Relaxed structures: P4/mbm Ta3B2(100) on Imma SiB3(010)

5 cells of Ta3B2(100) on 2 of SiB3(010), with [010] along [001]; the film is strained by +1.8% and +0.5% in the plane and −0.4% along its normal. The learned potential PET-MAD placed the film on the substrate, for up to three pairs of terminations. DFT then relaxed up to 6 Å on each side of the interface, with the rest of the substrate held and the rest of the film rigid, and the same atoms of each slab alone.

The interface (232 B, 64 Si and 60 Ta atoms), relaxed in r2SCAN+rVV10:
356
Lattice="6.1996 0 0 0 16.7049 0 0 0 50.4" pbc="T T F"
Si 6.019 2.188 6.852
Si 6.019 10.54 6.852
Si 3.727 2.213 7.256
Si 3.727 10.565 7.256
Si 6.197 0.407 8.247
Si 3.08 4.143 8.205
Si 6.197 8.759 8.247
Si 3.08 12.496 8.205
B 3.143 0.926 8.74
B 6.157 3.218 8.735
B 3.143 9.278 8.74
B 6.157 11.571 8.735
B 6.153 4.951 8.904
B 3.129 7.538 8.871
B 6.153 13.303 8.904
B 3.129 15.89 8.871
B 1.695 0.028 9.21
B 1.396 4.169 9.216
B 1.695 8.381 9.21
B 1.396 12.522 9.216
B 4.74 4.168 9.318
B 4.545 8.35 9.316
B 4.74 12.52 9.318
B 4.545 16.702 9.316
B 0.944 5.649 10.128
B 2.117 6.888 10.117
B 0.944 14.002 10.128
B 2.117 15.241 10.117
B 2.136 1.465 10.159
B 4.071 1.456 10.221
B 0.97 2.712 10.157
B 5.23 2.706 10.237
B 5.238 5.648 10.192
B 4.059 6.876 10.184
B 2.136 9.818 10.159
B 4.071 9.809 10.221
B 0.97 11.064 10.157
B 5.23 11.059 10.237
B 5.238 14 10.192
B 4.059 15.229 10.184
B 1.428 4.192 11.034
B 1.664 8.346 11.028
B 1.428 12.545 11.034
B 1.664 16.699 11.028
B 4.812 4.184 11.123
B 4.476 8.328 11.117
B 4.812 12.536 11.123
B 4.476 16.681 11.117
B 3.067 0.897 11.582
B 0.03 3.274 11.582
B 0.025 5.107 11.583
B 3.06 7.417 11.572
B 3.067 9.249 11.582
B 0.03 11.626 11.582
B 0.025 13.459 11.583
B 3.06 15.769 11.572
Si 3.115 4.177 12.114
Si 6.176 8.349 12.11
Si 3.115 12.529 12.114
Si 6.176 16.701 12.11
Si 2.706 1.936 13.297
Si 0.394 2.24 13.297
Si 0.394 6.112 13.297
Si 2.706 6.417 13.297
Si 2.706 10.288 13.297
Si 0.394 10.593 13.297
Si 0.394 14.465 13.297
Si 2.706 14.769 13.297
Si 6.184 0 14.493
Si 3.116 4.176 14.493
Si 6.184 8.352 14.493
Si 3.116 12.529 14.493
B 3.084 0.926 15.018
B 0.016 3.25 15.018
B 0.016 5.103 15.018
B 3.084 7.426 15.018
B 3.084 9.279 15.018
B 0.016 11.602 15.018
B 0.016 13.455 15.018
B 3.084 15.779 15.018
B 4.488 0 15.498
B 4.812 4.176 15.498
B 4.488 8.352 15.498
B 4.812 12.529 15.498
B 1.681 0 15.563
B 1.419 4.176 15.563
B 1.681 8.352 15.563
B 1.419 12.529 15.563
B 4.062 1.463 16.412
B 5.237 2.713 16.412
B 5.237 5.639 16.412
B 4.062 6.89 16.412
B 4.062 9.815 16.412
B 5.237 11.066 16.412
B 5.237 13.992 16.412
B 4.062 15.242 16.412
B 2.137 1.463 16.452
B 0.963 2.713 16.452
B 0.963 5.639 16.452
B 2.137 6.89 16.452
B 2.137 9.815 16.452
B 0.963 11.066 16.452
B 0.963 13.992 16.452
B 2.137 15.242 16.452
B 4.519 0 17.301
B 4.781 4.176 17.301
B 4.519 8.352 17.301
B 4.781 12.529 17.301
B 1.712 0 17.366
B 1.388 4.176 17.366
B 1.712 8.352 17.366
B 1.388 12.529 17.366
B 3.116 0.926 17.846
B 6.184 3.25 17.846
B 6.184 5.103 17.846
B 3.116 7.426 17.846
B 3.116 9.279 17.846
B 6.184 11.602 17.846
B 6.184 13.455 17.846
B 3.116 15.779 17.846
Si 0.016 0 18.372
Si 3.084 4.176 18.372
Si 0.016 8.352 18.372
Si 3.084 12.529 18.372
Si 3.494 1.936 19.568
Si 5.806 2.24 19.568
Si 5.806 6.112 19.568
Si 3.494 6.417 19.568
Si 3.494 10.288 19.568
Si 5.806 10.593 19.568
Si 5.806 14.465 19.568
Si 3.494 14.769 19.568
Si 0.016 0 20.764
Si 3.084 4.176 20.764
Si 0.016 8.352 20.764
Si 3.084 12.529 20.764
B 3.116 0.926 21.289
B 6.184 3.25 21.289
B 6.184 5.103 21.289
B 3.116 7.426 21.289
B 3.116 9.279 21.289
B 6.184 11.602 21.289
B 6.184 13.455 21.289
B 3.116 15.779 21.289
B 1.712 0 21.769
B 4.519 0 21.834
B 1.388 4.176 21.769
B 4.781 4.176 21.834
B 1.712 8.352 21.769
B 4.519 8.352 21.834
B 1.388 12.529 21.769
B 4.781 12.529 21.834
B 2.137 1.463 22.683
B 4.062 1.463 22.723
B 0.963 2.713 22.683
B 5.237 2.713 22.723
B 0.963 5.639 22.683
B 5.237 5.639 22.723
B 2.137 6.89 22.683
B 4.062 6.89 22.723
B 2.137 9.815 22.683
B 4.062 9.815 22.723
B 0.963 11.066 22.683
B 5.237 11.066 22.723
B 0.963 13.992 22.683
B 5.237 13.992 22.723
B 2.137 15.242 22.683
B 4.062 15.242 22.723
B 1.681 0 23.572
B 4.488 0 23.637
B 1.419 4.176 23.572
B 4.812 4.176 23.637
B 1.681 8.352 23.572
B 4.488 8.352 23.637
B 1.419 12.529 23.572
B 4.812 12.529 23.637
B 3.084 0.926 24.117
B 0.016 3.25 24.117
B 0.016 5.103 24.117
B 3.084 7.426 24.117
B 3.084 9.279 24.117
B 0.016 11.602 24.117
B 0.016 13.455 24.117
B 3.084 15.779 24.117
Si 6.184 0 24.643
Si 3.116 4.176 24.643
Si 6.184 8.352 24.643
Si 3.116 12.529 24.643
Si 2.706 1.936 25.839
Si 0.394 2.24 25.839
Si 0.394 6.112 25.839
Si 2.706 6.417 25.839
Si 2.706 10.288 25.839
Si 0.394 10.593 25.839
Si 0.394 14.465 25.839
Si 2.706 14.769 25.839
Si 6.148 0.028 27.036
Si 3.106 4.207 27.037
Si 3.134 12.501 27.024
Si 6.142 8.315 27.059
B 0.024 3.287 27.54
B 0.029 11.57 27.543
B 0.031 13.428 27.545
B 3.053 0.953 27.588
B 0.021 5.152 27.569
B 3.052 9.244 27.558
B 3.065 15.791 27.555
B 3.034 7.392 27.665
B 4.815 4.213 28.002
B 4.829 12.481 28.024
B 1.646 0.027 28.078
B 4.46 0.036 28.068
B 1.421 4.217 28.137
B 4.452 8.317 28.102
B 1.44 12.484 28.078
B 1.625 8.34 28.155
B 5.219 2.727 28.908
B 2.109 9.824 28.918
B 4.065 9.814 28.911
B 5.271 11.007 28.903
B 5.236 13.938 28.935
B 2.074 15.258 28.928
B 2.104 1.48 29.033
B 4.014 1.496 28.986
B 0.932 2.725 28.983
B 0.926 5.685 29.043
B 5.216 5.677 28.965
B 0.936 11.02 28.955
B 0.988 13.932 28.961
B 4.061 15.248 28.952
B 4.02 6.92 29.096
B 2.087 6.945 29.155
B 4.746 4.184 29.757
B 4.8 12.419 29.805
B 1.622 0.002 29.875
B 4.459 0.051 29.863
B 4.481 8.427 29.932
B 1.452 12.411 29.875
B 1.374 4.188 29.951
B 1.648 8.509 29.987
B 6.131 3.264 30.324
B 6.129 5.094 30.347
B 3.088 9.417 30.335
B 0.031 13.298 30.324
B 3.03 15.809 30.315
B 3.038 0.904 30.526
B 0.011 11.532 30.462
B 3.048 7.58 30.612
Si 3.228 11.648 30.822
Si 3.172 4.178 30.919
Si 6.123 0.069 30.998
Si 5.943 8.801 31.288
Si 3.309 14.145 31.317
Si 5.779 14.603 31.666
Si 5.516 2.6 32.111
Si 5.532 5.827 32.098
B 0.018 10.684 32.175
Ta 1.952 9.194 32.411
Ta 1.925 2.544 32.498
Ta 1.925 5.85 32.476
Ta 1.542 12.598 32.469
Ta 1.881 15.888 32.561
B 0.263 7.523 32.906
B 0.245 0.885 32.951
B 0.317 4.218 33.1
Ta 3.979 10.926 33.33
Ta 4.011 0.892 33.404
Ta 4 7.525 33.356
B 0.281 14.278 33.391
Ta 4.01 4.214 33.475
Ta 4.091 14.241 33.619
B 1.627 0.875 34.22
B 1.616 7.563 34.172
B 1.67 10.899 34.177
B 1.633 4.221 34.273
B 1.664 14.265 34.348
Ta 5.992 9.237 34.533
Ta 6.017 2.552 34.707
Ta 6.023 5.903 34.696
Ta 5.955 12.499 34.743
Ta 5.994 15.994 34.764
Ta 2.934 9.226 35.43
Ta 2.93 2.558 35.505
Ta 2.938 5.908 35.487
Ta 2.915 12.553 35.503
Ta 2.932 15.943 35.523
B 4.667 0.91 35.936
B 4.677 4.234 35.934
B 4.692 7.583 35.887
B 4.662 10.863 35.896
B 4.656 14.246 35.981
Ta 0.924 0.902 36.633
Ta 0.926 4.234 36.636
Ta 0.917 7.59 36.586
Ta 0.907 10.869 36.575
Ta 0.912 14.237 36.641
B 3.341 7.578 37.23
B 3.328 10.887 37.235
B 3.339 0.893 37.266
B 3.343 4.233 37.251
B 3.332 14.243 37.27
Ta 5.103 2.558 37.691
Ta 5.103 5.899 37.691
Ta 5.103 9.24 37.691
Ta 5.103 12.581 37.691
Ta 5.103 15.922 37.691
Ta 2.004 2.556 38.588
Ta 2.004 5.897 38.588
Ta 2.004 9.238 38.588
Ta 2.004 12.579 38.588
Ta 2.004 15.92 38.588
B 0.237 0.885 39.014
B 0.237 4.226 39.014
B 0.237 7.567 39.014
B 0.237 10.909 39.014
B 0.237 14.249 39.014
Ta 4.015 0.886 39.658
Ta 4.015 4.227 39.658
Ta 4.015 7.568 39.658
Ta 4.015 10.909 39.658
Ta 4.015 14.25 39.658
B 1.578 0.887 40.345
B 1.578 4.228 40.345
B 1.578 7.569 40.345
B 1.578 10.91 40.345
B 1.578 14.251 40.345
Ta 6.026 2.556 40.775
Ta 6.026 5.897 40.775
Ta 6.026 9.238 40.775
Ta 6.026 12.579 40.775
Ta 6.026 15.92 40.775
Ta 2.914 2.556 41.616
Ta 2.914 5.897 41.616
Ta 2.914 9.238 41.616
Ta 2.914 12.579 41.616
Ta 2.914 15.92 41.616
B 4.763 0.885 42.001
B 4.763 4.226 42.001
B 4.763 7.567 42.001
B 4.763 10.908 42.001
B 4.763 14.249 42.001
Ta 0.926 0.882 42.872
Ta 0.926 4.223 42.872
Ta 0.926 7.564 42.872
Ta 0.926 10.905 42.872
Ta 0.926 14.246 42.872
B 3.43 0.886 43.193
B 3.43 4.227 43.193
B 3.43 7.568 43.193
B 3.43 10.909 43.193
B 3.43 14.25 43.193
Ta 4.932 2.556 43.648
Ta 4.932 5.896 43.648
Ta 4.932 9.238 43.648
Ta 4.932 12.579 43.648
Ta 4.932 15.919 43.648

The strained slab of P4/mbm Ta3B2(100) alone (40 B and 60 Ta atoms), relaxed in r2SCAN+rVV10:
100
Lattice="6.1996 0 0 0 16.7049 0 0 0 25.6" pbc="T T F"
Ta 1.761 2.603 7.286
Ta 1.761 5.944 7.286
Ta 1.761 9.285 7.286
Ta 1.761 12.626 7.286
Ta 1.761 15.967 7.286
B 0.275 0.932 7.741
B 0.275 4.273 7.741
B 0.275 7.614 7.741
B 0.275 10.955 7.741
B 0.275 14.296 7.741
Ta 3.95 0.932 8.063
Ta 3.95 4.273 8.063
Ta 3.95 7.614 8.063
Ta 3.95 10.955 8.063
Ta 3.95 14.296 8.063
B 1.587 0.932 8.949
B 1.587 4.273 8.949
B 1.587 7.614 8.949
B 1.587 10.955 8.949
B 1.587 14.296 8.949
Ta 5.878 2.603 9.316
Ta 5.878 5.944 9.316
Ta 5.877 9.285 9.316
Ta 5.878 12.626 9.316
Ta 5.878 15.967 9.316
Ta 2.832 2.603 10.165
Ta 2.832 5.944 10.165
Ta 2.832 9.285 10.165
Ta 2.832 12.626 10.165
Ta 2.832 15.967 10.165
B 4.55 0.933 10.582
B 4.55 4.274 10.582
B 4.55 7.614 10.582
B 4.55 10.956 10.582
B 4.55 14.296 10.582
Ta 0.798 0.932 11.274
Ta 0.798 4.273 11.274
Ta 0.798 7.614 11.274
Ta 0.798 10.955 11.274
Ta 0.798 14.296 11.274
B 3.222 0.932 11.918
B 3.222 4.273 11.918
B 3.222 7.614 11.918
B 3.222 10.955 11.918
B 3.222 14.296 11.918
Ta 4.989 2.604 12.353
Ta 4.989 5.945 12.353
Ta 4.989 9.286 12.353
Ta 4.989 12.627 12.353
Ta 4.989 15.968 12.353
Ta 1.89 2.602 13.25
Ta 1.89 5.943 13.25
Ta 1.89 9.284 13.25
Ta 1.89 12.625 13.25
Ta 1.89 15.966 13.25
B 0.123 0.931 13.676
B 0.123 4.272 13.676
B 0.123 7.613 13.676
B 0.123 10.954 13.676
B 0.123 14.295 13.676
Ta 3.901 0.931 14.32
Ta 3.901 4.272 14.32
Ta 3.901 7.613 14.32
Ta 3.901 10.954 14.32
Ta 3.901 14.295 14.32
B 1.464 0.932 15.006
B 1.464 4.273 15.006
B 1.464 7.614 15.006
B 1.464 10.956 15.006
B 1.464 14.296 15.006
Ta 5.912 2.601 15.436
Ta 5.912 5.942 15.436
Ta 5.912 9.283 15.436
Ta 5.912 12.624 15.436
Ta 5.912 15.965 15.436
Ta 2.8 2.602 16.277
Ta 2.8 5.943 16.277
Ta 2.8 9.284 16.277
Ta 2.8 12.625 16.277
Ta 2.8 15.966 16.277
B 4.649 0.931 16.663
B 4.649 4.272 16.663
B 4.649 7.613 16.663
B 4.649 10.954 16.663
B 4.649 14.295 16.663
Ta 0.812 0.928 17.534
Ta 0.812 4.269 17.534
Ta 0.812 7.61 17.534
Ta 0.812 10.951 17.534
Ta 0.812 14.292 17.534
B 3.316 0.932 17.855
B 3.316 4.272 17.855
B 3.316 7.614 17.855
B 3.316 10.954 17.855
B 3.316 14.296 17.855
Ta 4.818 2.601 18.31
Ta 4.818 5.942 18.31
Ta 4.818 9.283 18.31
Ta 4.818 12.624 18.31
Ta 4.818 15.965 18.31

The interface (232 B, 64 Si and 60 Ta atoms), relaxed in r2SCAN+rVV10:
356
Lattice="6.1996 0 0 0 16.7049 0 0 0 50.4" pbc="T T F"
Si 6.019 2.188 6.795
Si 6.019 10.54 6.795
Si 3.727 2.213 7.199
Si 3.727 10.565 7.199
Si 3.08 4.143 8.148
Si 3.08 12.496 8.148
Si 6.197 0.407 8.19
Si 6.197 8.759 8.19
B 3.143 0.926 8.683
B 6.157 3.218 8.678
B 3.143 9.278 8.683
B 6.157 11.571 8.678
B 6.153 4.951 8.847
B 3.129 7.538 8.814
B 6.153 13.303 8.847
B 3.129 15.89 8.814
B 1.695 0.028 9.153
B 1.396 4.169 9.159
B 1.695 8.381 9.153
B 1.396 12.522 9.159
B 4.74 4.168 9.261
B 4.545 8.35 9.259
B 4.74 12.52 9.261
B 4.545 16.702 9.259
B 2.136 1.465 10.102
B 0.97 2.712 10.1
B 0.944 5.649 10.071
B 5.238 5.648 10.135
B 2.117 6.888 10.06
B 4.059 6.876 10.127
B 2.136 9.818 10.102
B 0.97 11.064 10.1
B 0.944 14.002 10.071
B 5.238 14 10.135
B 2.117 15.241 10.06
B 4.059 15.229 10.127
B 4.071 1.456 10.164
B 5.23 2.706 10.18
B 4.071 9.809 10.164
B 5.23 11.059 10.18
B 1.428 4.192 10.977
B 1.664 8.346 10.971
B 1.428 12.545 10.977
B 1.664 16.699 10.971
B 4.812 4.184 11.066
B 4.476 8.328 11.06
B 4.812 12.536 11.066
B 4.476 16.681 11.06
B 3.067 0.897 11.525
B 0.03 3.274 11.525
B 0.025 5.107 11.527
B 3.06 7.417 11.515
B 3.067 9.249 11.525
B 0.03 11.626 11.525
B 0.025 13.459 11.527
B 3.06 15.769 11.515
Si 3.115 4.177 12.057
Si 6.176 8.349 12.053
Si 3.115 12.529 12.057
Si 6.176 16.701 12.053
Si 2.706 1.936 13.24
Si 0.394 2.24 13.24
Si 0.394 6.112 13.24
Si 2.706 6.417 13.24
Si 2.706 10.288 13.24
Si 0.394 10.593 13.24
Si 0.394 14.465 13.24
Si 2.706 14.769 13.24
Si 6.184 0 14.436
Si 3.116 4.176 14.436
Si 6.184 8.352 14.436
Si 3.116 12.529 14.436
B 3.084 0.926 14.961
B 0.016 3.25 14.961
B 0.016 5.103 14.961
B 3.084 7.426 14.961
B 3.084 9.279 14.961
B 0.016 11.602 14.961
B 0.016 13.455 14.961
B 3.084 15.779 14.961
B 4.488 0 15.441
B 4.812 4.176 15.441
B 4.488 8.352 15.441
B 4.812 12.529 15.441
B 1.681 0 15.506
B 1.419 4.176 15.506
B 1.681 8.352 15.506
B 1.419 12.529 15.506
B 2.137 1.463 16.395
B 4.062 1.463 16.355
B 0.963 2.713 16.395
B 5.237 2.713 16.355
B 0.963 5.639 16.395
B 5.237 5.639 16.355
B 2.137 6.89 16.395
B 4.062 6.89 16.355
B 2.137 9.815 16.395
B 4.062 9.815 16.355
B 0.963 11.066 16.395
B 5.237 11.066 16.355
B 0.963 13.992 16.395
B 5.237 13.992 16.355
B 2.137 15.242 16.395
B 4.062 15.242 16.355
B 4.519 0 17.244
B 4.781 4.176 17.244
B 4.519 8.352 17.244
B 4.781 12.529 17.244
B 1.712 0 17.309
B 1.388 4.176 17.309
B 1.712 8.352 17.309
B 1.388 12.529 17.309
B 3.116 0.926 17.789
B 6.184 3.25 17.789
B 6.184 5.103 17.789
B 3.116 7.426 17.789
B 3.116 9.279 17.789
B 6.184 11.602 17.789
B 6.184 13.455 17.789
B 3.116 15.779 17.789
Si 0.016 0 18.315
Si 3.084 4.176 18.315
Si 0.016 8.352 18.315
Si 3.084 12.529 18.315
Si 3.494 1.936 19.511
Si 5.806 2.24 19.511
Si 5.806 6.112 19.511
Si 3.494 6.417 19.511
Si 3.494 10.288 19.511
Si 5.806 10.593 19.511
Si 5.806 14.465 19.511
Si 3.494 14.769 19.511
Si 0.016 0 20.707
Si 3.084 4.176 20.707
Si 0.016 8.352 20.707
Si 3.084 12.529 20.707
B 3.116 0.926 21.232
B 6.184 3.25 21.232
B 6.184 5.103 21.232
B 3.116 7.426 21.232
B 3.116 9.279 21.232
B 6.184 11.602 21.232
B 6.184 13.455 21.232
B 3.116 15.779 21.232
B 1.712 0 21.712
B 1.388 4.176 21.712
B 1.712 8.352 21.712
B 1.388 12.529 21.712
B 4.519 0 21.777
B 4.781 4.176 21.777
B 4.519 8.352 21.777
B 4.781 12.529 21.777
B 2.137 1.463 22.626
B 0.963 2.713 22.626
B 0.963 5.639 22.626
B 2.137 6.89 22.626
B 2.137 9.815 22.626
B 0.963 11.066 22.626
B 0.963 13.992 22.626
B 2.137 15.242 22.626
B 4.062 1.463 22.666
B 5.237 2.713 22.666
B 5.237 5.639 22.666
B 4.062 6.89 22.666
B 4.062 9.815 22.666
B 5.237 11.066 22.666
B 5.237 13.992 22.666
B 4.062 15.242 22.666
B 1.681 0 23.515
B 1.419 4.176 23.515
B 1.681 8.352 23.515
B 1.419 12.529 23.515
B 4.488 0 23.58
B 4.812 4.176 23.58
B 4.488 8.352 23.58
B 4.812 12.529 23.58
B 3.084 0.926 24.061
B 0.016 3.25 24.061
B 0.016 5.103 24.061
B 3.084 7.426 24.061
B 3.084 9.279 24.061
B 0.016 11.602 24.061
B 0.016 13.455 24.061
B 3.084 15.779 24.061
Si 6.184 0 24.586
Si 3.116 4.176 24.586
Si 6.184 8.352 24.586
Si 3.116 12.529 24.586
Si 2.706 1.936 25.782
Si 0.394 2.24 25.782
Si 0.394 6.112 25.782
Si 2.706 6.417 25.782
Si 2.706 10.288 25.782
Si 0.394 10.593 25.782
Si 0.394 14.465 25.782
Si 2.706 14.769 25.782
Si 6.145 0.027 26.929
Si 3.134 4.167 26.963
Si 6.161 8.396 27.038
Si 3.156 12.444 27.006
B 3.067 15.812 27.419
B 3.057 0.974 27.471
B 0.011 3.235 27.483
B 0.042 5.077 27.472
B 3.083 7.472 27.538
B 0.029 13.372 27.49
B 0.043 11.494 27.599
B 3.076 9.316 27.669
B 1.653 0.033 27.934
B 4.447 0.048 27.912
B 1.44 4.14 28.021
B 4.829 4.178 27.962
B 1.642 8.368 28.146
B 4.489 8.37 28.124
B 4.843 12.437 28.056
B 1.452 12.477 28.053
B 5.283 5.643 28.837
B 4.04 15.243 28.78
B 2.1 15.258 28.779
B 2.114 1.481 28.893
B 3.997 1.51 28.882
B 0.946 2.698 28.888
B 5.214 2.724 28.89
B 0.977 5.614 28.883
B 2.107 6.854 28.875
B 4.101 6.862 28.915
B 0.969 13.993 28.852
B 5.245 13.971 28.872
B 4.078 9.75 29.144
B 0.982 11.038 29.09
B 5.292 11.004 29.071
B 2.137 9.746 29.177
B 4.409 0.024 29.646
B 1.645 0 29.692
B 4.775 4.228 29.744
B 1.448 4.147 29.826
B 4.861 12.503 29.847
B 1.473 12.587 29.82
B 1.702 8.182 29.973
B 4.499 8.236 30.015
B 3.038 15.843 30.141
B 0.029 5.071 30.243
B 3.028 0.9 30.329
B 0.015 3.253 30.293
B 3.07 7.175 30.311
B 0.027 13.498 30.315
B 0.133 11.695 30.489
Si 6.065 0.029 30.588
B 3.064 9.016 30.609
Si 3.226 4.895 30.888
Si 3.206 12.201 30.886
Si 3.276 14.483 31.459
Si 5.752 8.438 31.666
Si 5.774 1.866 31.943
Ta 1.53 10.186 32.031
Si 5.676 14.903 32.021
Si 5.682 5.212 32.11
Ta 1.608 6.784 32.203
Ta 1.716 16.591 32.246
Ta 1.563 3.453 32.275
Ta 1.306 13.191 32.291
B 5.498 9.994 33.137
B 5.468 6.872 33.185
B 5.454 0.035 33.287
B 5.457 3.461 33.284
Ta 3.593 8.466 33.44
B 5.443 13.358 33.418
Ta 3.601 1.718 33.473
Ta 3.582 5.09 33.531
Ta 3.57 11.713 33.551
Ta 3.679 15.104 33.744
Ta 0.592 1.722 34.398
Ta 0.612 8.417 34.385
Ta 0.535 11.686 34.431
Ta 0.598 5.107 34.456
Ta 0.572 15.075 34.462
B 2.343 6.776 34.739
B 2.321 0.063 34.815
B 2.317 3.391 34.763
B 2.324 10.074 34.755
B 2.284 13.38 34.814
Ta 4.712 10.049 35.446
Ta 4.729 0.105 35.539
Ta 4.72 3.396 35.48
Ta 4.731 6.782 35.468
Ta 4.699 13.371 35.555
B 0.966 6.762 36.148
B 0.961 10.055 36.142
B 0.963 0.056 36.165
B 0.958 3.405 36.153
B 0.955 13.392 36.182
Ta 2.713 1.74 36.58
Ta 2.728 5.08 36.564
Ta 2.736 8.407 36.574
Ta 2.71 11.725 36.596
Ta 2.719 15.095 36.626
Ta 5.83 1.737 37.476
Ta 5.827 5.078 37.467
Ta 5.83 8.411 37.462
Ta 5.822 11.735 37.482
Ta 5.83 15.087 37.482
B 4.064 0.055 37.893
B 4.064 3.396 37.893
B 4.064 6.737 37.893
B 4.064 10.078 37.893
B 4.064 13.419 37.893
Ta 1.633 0.056 38.56
Ta 1.633 3.397 38.56
Ta 1.633 6.738 38.56
Ta 1.633 10.079 38.56
Ta 1.633 13.42 38.56
B 5.409 0.057 39.207
B 5.409 3.398 39.207
B 5.409 6.739 39.207
B 5.409 10.08 39.207
B 5.409 13.421 39.207
Ta 3.617 1.727 39.649
Ta 3.617 5.068 39.649
Ta 3.617 8.409 39.649
Ta 3.617 11.75 39.649
Ta 3.617 15.091 39.649
Ta 0.558 1.726 40.528
Ta 0.558 5.067 40.528
Ta 0.558 8.408 40.528
Ta 0.558 11.749 40.528
Ta 0.558 15.09 40.528
B 2.306 0.055 41.01
B 2.306 3.396 41.01
B 2.306 6.737 41.01
B 2.306 10.078 41.01
B 2.306 13.419 41.01
Ta 4.742 0.055 41.576
Ta 4.742 3.396 41.576
Ta 4.742 6.737 41.576
Ta 4.742 10.078 41.576
Ta 4.742 13.419 41.576
B 0.92 0.052 42.281
B 0.92 3.393 42.281
B 0.92 6.734 42.281
B 0.92 10.075 42.281
B 0.92 13.416 42.281
Ta 2.71 1.726 42.775
Ta 2.71 5.067 42.775
Ta 2.71 8.408 42.775
Ta 2.71 11.749 42.775
Ta 2.71 15.09 42.775
Ta 5.736 1.726 43.535
Ta 5.736 5.067 43.535
Ta 5.736 8.408 43.535
Ta 5.736 11.748 43.535
Ta 5.736 15.089 43.535
B 4.132 0.056 43.734
B 4.132 3.397 43.734
B 4.132 6.738 43.734
B 4.132 10.079 43.734
B 4.132 13.42 43.734

The strained slab of P4/mbm Ta3B2(100) alone (40 B and 60 Ta atoms), relaxed in r2SCAN+rVV10:
100
Lattice="6.1996 0 0 0 16.7049 0 0 0 25.6" pbc="T T F"
Ta 1.5 3.287 7.161
Ta 1.503 6.624 7.161
Ta 1.502 9.969 7.161
Ta 1.501 13.308 7.161
Ta 1.503 16.649 7.161
B 5.508 3.285 7.971
B 5.508 6.627 7.971
B 5.508 9.967 7.97
B 5.508 13.309 7.971
B 5.508 16.65 7.97
Ta 3.662 1.615 8.181
Ta 3.663 4.956 8.181
Ta 3.662 8.297 8.181
Ta 3.663 11.638 8.181
Ta 3.663 14.979 8.181
Ta 0.576 1.615 9.117
Ta 0.576 4.956 9.117
Ta 0.576 8.297 9.117
Ta 0.576 11.638 9.117
Ta 0.576 14.979 9.117
B 2.337 3.286 9.448
B 2.337 6.627 9.448
B 2.337 9.968 9.448
B 2.337 13.309 9.448
B 2.337 16.649 9.448
Ta 4.707 3.285 10.178
Ta 4.707 6.627 10.178
Ta 4.707 9.967 10.177
Ta 4.707 13.309 10.178
Ta 4.707 16.65 10.177
B 0.965 3.286 10.88
B 0.965 6.627 10.88
B 0.965 9.968 10.88
B 0.965 13.309 10.88
B 0.965 16.65 10.88
Ta 2.732 1.615 11.271
Ta 2.732 4.956 11.271
Ta 2.732 8.297 11.271
Ta 2.732 11.638 11.271
Ta 2.732 14.979 11.271
Ta 5.836 1.615 12.164
Ta 5.836 4.956 12.164
Ta 5.836 8.297 12.164
Ta 5.836 11.638 12.164
Ta 5.836 14.979 12.164
B 4.074 3.285 12.584
B 4.074 6.626 12.584
B 4.074 9.967 12.584
B 4.074 13.308 12.584
B 4.074 16.649 12.584
Ta 1.643 3.286 13.251
Ta 1.643 6.627 13.251
Ta 1.643 9.968 13.251
Ta 1.643 13.309 13.251
Ta 1.643 16.65 13.251
B 5.419 3.287 13.898
B 5.419 6.628 13.898
B 5.419 9.969 13.898
B 5.419 13.31 13.898
B 5.419 16.651 13.898
Ta 3.627 1.616 14.34
Ta 3.627 4.957 14.34
Ta 3.627 8.298 14.34
Ta 3.627 11.639 14.34
Ta 3.627 14.98 14.34
Ta 0.568 1.615 15.219
Ta 0.568 4.956 15.219
Ta 0.568 8.297 15.219
Ta 0.568 11.638 15.219
Ta 0.568 14.979 15.219
B 2.316 3.285 15.701
B 2.316 6.626 15.701
B 2.316 9.967 15.701
B 2.316 13.308 15.701
B 2.316 16.649 15.701
Ta 4.752 3.285 16.267
Ta 4.752 6.627 16.267
Ta 4.752 9.967 16.267
Ta 4.752 13.309 16.267
Ta 4.752 16.649 16.267
B 0.93 3.282 16.972
B 0.93 6.623 16.972
B 0.93 9.964 16.972
B 0.93 13.305 16.972
B 0.93 16.646 16.972
Ta 2.72 1.615 17.466
Ta 2.72 4.956 17.466
Ta 2.72 8.297 17.466
Ta 2.72 11.638 17.466
Ta 2.72 14.979 17.466
Ta 5.746 1.615 18.226
Ta 5.746 4.956 18.226
Ta 5.746 8.297 18.226
Ta 5.746 11.638 18.226
Ta 5.746 14.979 18.226
B 4.142 3.286 18.425
B 4.142 6.627 18.425
B 4.142 9.968 18.425
B 4.142 13.309 18.425
B 4.142 16.65 18.425
